Relaxed crystal structures

CsTa3Te3 (P63/m), relaxed in rev-vdW-DF2:
{"group": "P6_3/m", "cell": {"a": 10.192, "c": 4.734}, "sites": [["Cs", "2c", "1/3", "2/3", 0.25], ["Ta", "6h", 0.0258, 0.1727, 0.25], ["Te", "6h", 0.3538, 0.3011, 0.25]]}

CsTa3Te3 (P21/m), relaxed in rev-vdW-DF2:
{"group": "P2_1/m", "cell": {"a": 10.176, "b": 4.735, "c": 10.229, "beta": 119.58}, "sites": [["Cs", "2e", 0.1546, 0.25, 0.3375], ["Ta", "2e", 0.3429, 0.25, 0.0398], ["Ta", "2e", 0.4827, 0.25, 0.8134], ["Ta", "2e", 0.6353, 0.25, 0.1143], ["Te", "2e", 0.1644, 0.25, 0.7164], ["Te", "2e", 0.554, 0.25, 0.3604], ["Te", "2e", 0.8083, 0.25, 0.9447]]}

AlTa4Te4 (Pbam), relaxed in rev-vdW-DF2:
{"group": "Pbam", "cell": {"a": 10.646, "b": 18.254, "c": 4.835}, "sites": [["Al", "4e", 0, 0, 0.2498], ["Ta", "4g", 0.1067, 0.113, 0], ["Ta", "4g", 0.8047, 0.064, 0], ["Ta", "4h", 0.2158, 0.0326, 0.5], ["Ta", "4h", 0.934, 0.124, 0.5], ["Te", "4g", 0.3601, 0.0611, 0], ["Te", "4g", 0.8991, 0.2113, 0], ["Te", "4h", 0.1786, 0.1875, 0.5], ["Te", "4h", 0.6654, 0.1082, 0.5]]}

BeTa4Te4 (Pbam), relaxed in rev-vdW-DF2:
{"group": "Pbam", "cell": {"a": 10.559, "b": 18.099, "c": 4.743}, "sites": [["Be", "4e", 0, 0, 0.2406], ["Ta", "4g", 0.1033, 0.1093, 0], ["Ta", "4g", 0.8111, 0.0609, 0], ["Ta", "4h", 0.2011, 0.0331, 0.5], ["Ta", "4h", 0.9407, 0.1161, 0.5], ["Te", "4g", 0.3593, 0.0615, 0], ["Te", "4g", 0.8982, 0.2095, 0], ["Te", "4h", 0.1782, 0.1898, 0.5], ["Te", "4h", 0.6692, 0.106, 0.5]]}

CuTa4Te4 (Pbam), relaxed in rev-vdW-DF2:
{"group": "Pbam", "cell": {"a": 10.595, "b": 18.163, "c": 4.798}, "sites": [["Cu", "4e", 0, 0, 0.2499], ["Ta", "4g", 0.1047, 0.1125, 0], ["Ta", "4g", 0.8057, 0.0613, 0], ["Ta", "4h", 0.2123, 0.0356, 0.5], ["Ta", "4h", 0.9338, 0.1222, 0.5], ["Te", "4g", 0.3603, 0.0638, 0], ["Te", "4g", 0.8945, 0.21, 0], ["Te", "4h", 0.175, 0.1906, 0.5], ["Te", "4h", 0.6651, 0.1049, 0.5]]}

Ta6Te5 (Cmcm), relaxed in rev-vdW-DF2:
{"group": "Cmcm", "cell": {"a": 21.278, "b": 11.269, "c": 5.016}, "sites": [["Ta", "4a", 0, 0, 0], ["Ta", "4c", 0, 0.7661, 0.25], ["Ta", "8g", 0.0749, 0.1935, 0.25], ["Ta", "8g", 0.1207, 0.9258, 0.25], ["Te", "4c", 0, 0.3942, 0.25], ["Te", "8g", 0.2011, 0.1234, 0.25], ["Te", "8g", 0.1232, 0.6764, 0.25]]}

Ta4BTe4 (Pbam), relaxed in rev-vdW-DF2:
{"group": "Pbam", "cell": {"a": 10.501, "b": 17.918, "c": 4.709}, "sites": [["B", "4e", 0, 0, 0.2225], ["Ta", "4g", 0.1012, 0.1056, 0], ["Ta", "4g", 0.8172, 0.0599, 0], ["Ta", "4h", 0.1942, 0.031, 0.5], ["Ta", "4h", 0.9439, 0.1125, 0.5], ["Te", "4g", 0.3603, 0.0608, 0], ["Te", "4g", 0.9011, 0.2109, 0], ["Te", "4h", 0.18, 0.19, 0.5], ["Te", "4h", 0.6701, 0.1084, 0.5]]}

Ta3Te4 (P63/m), relaxed in rev-vdW-DF2:
{"group": "P6_3/m", "cell": {"a": 10.747, "c": 3.598}, "sites": [["Ta", "6h", 0.4884, 0.0981, 0.25], ["Te", "2c", "1/3", "2/3", 0.25], ["Te", "6h", 0.3351, 0.266, 0.25]]}

Ta3Nb3Te8 (P-6), relaxed in optB88-vdW:
{"group": "P-6", "cell": {"a": 10.819, "c": 3.644}, "sites": [["Ta", "3j", 0.4883, 0.0984, 0], ["Nb", "3k", 0.5111, 0.9004, 0.5], ["Te", "1c", "1/3", "2/3", 0], ["Te", "1f", "2/3", "1/3", 0.5], ["Te", "3j", 0.3372, 0.2688, 0], ["Te", "3k", 0.6657, 0.7312, 0.5]]}

Ta7Nb11Te24 (Pm), relaxed in rev-vdW-DF2:
{"group": "Pm", "cell": {"a": 18.601, "b": 3.617, "c": 18.603, "beta": 119.99}, "sites": [["Nb", "1a", 0.1959, 0, 0.9033], ["Nb", "1a", 0.0954, 0, 0.2907], ["Ta", "1a", 0.7071, 0, 0.8028], ["Ta", "1a", 0.529, 0, 0.5691], ["Ta", "1a", 0.4297, 0, 0.9583], ["Ta", "1a", 0.0405, 0, 0.4694], ["Ta", "1a", 0.8628, 0, 0.2359], ["Ta", "1a", 0.7629, 0, 0.6247], ["Ta", "1a", 0.3739, 0, 0.1359], ["Nb", "1b", 0.1367, 0.5, 0.7611], ["Nb", "1b", 0.2376, 0.5, 0.3737], ["Nb", "1b", 0.6254, 0.5, 0.862], ["Nb", "1b", 0.47, 0.5, 0.4284], ["Nb", "1b", 0.5706, 0.5, 0.0399], ["Nb", "1b", 0.959, 0.5, 0.5289], ["Nb", "1b", 0.803, 0.5, 0.0946], ["Nb", "1b", 0.9036, 0.5, 0.7063], ["Nb", "1b", 0.2925, 0.5, 0.1959], ["Te", "1a", 0.2017, 0, 0.0662], ["Te", "1a", 0.9327, 0, 0.1335], ["Te", "1a", 0.8644, 0, 0.7972], ["Te", "1a", 0.5346, 0, 0.7319], ["Te", "1a", 0.2663, 0, 0.8008], ["Te", "1a", 0.1979, 0, 0.4635], ["Te", "1a", 0.868, 0, 0.3987], ["Te", "1a", 0.6, 0, 0.4675], ["Te", "1a", 0.5314, 0, 0.1308], ["Te", "1b", 0.7988, 0.5, 0.9315], ["Te", "1b", 0.0669, 0.5, 0.8641], ["Te", "1b", 0.1347, 0.5, 0.2009], ["Te", "1b", 0.4657, 0.5, 0.2649], ["Te", "1b", 0.7339, 0.5, 0.1989], ["Te", "1b", 0.7999, 0.5, 0.5329], ["Te", "1b", 0.1324, 0.5, 0.598], ["Te", "1b", 0.4005, 0.5, 0.5324], ["Te", "1b", 0.4666, 0.5, 0.8665], ["Te", "1a", 0.3333, 0, 0.3326], ["Te", "1a", 0.6663, 0, -0.0012], ["Te", "1a", -0.0001, 0, 0.6656], ["Te", "1b", 0.6664, 0.5, 0.6655], ["Te", "1b", 0.3333, 0.5, -0.0011], ["Te", "1b", -0.0003, 0.5, 0.3323]]}

Ta7Nb11Te24 (P2/m), relaxed in rev-vdW-DF2:
{"group": "P2/m", "cell": {"a": 6.802, "b": 10.748, "c": 13.71, "beta": 92.48}, "sites": [["Ta", "1a", 0, 0, 0], ["Nb", "2i", 0, 0.3, 0], ["Nb", "1h", 0.5, 0.5, 0.5], ["Nb", "2l", 0.5, 0.1983, 0.5], ["Ta", "2m", 0.9221, 0, 0.2609], ["Ta", "4o", 0.9223, 0.3338, 0.251], ["Nb", "2n", 0.424, 0.5, 0.7616], ["Nb", "4o", 0.4231, 0.1659, 0.7518], ["Te", "2m", 0.3386, 0, 0.3718], ["Te", "4o", 0.3227, 0.339, 0.3542], ["Te", "2n", 0.8403, 0.5, 0.8715], ["Te", "4o", 0.8235, 0.1604, 0.8535], ["Te", "2m", 0.3437, 0, 0.8982], ["Te", "4o", 0.3487, 0.3274, 0.9037], ["Te", "2n", 0.8454, 0.5, 0.3972], ["Te", "4o", 0.8497, 0.1724, 0.4032]]}
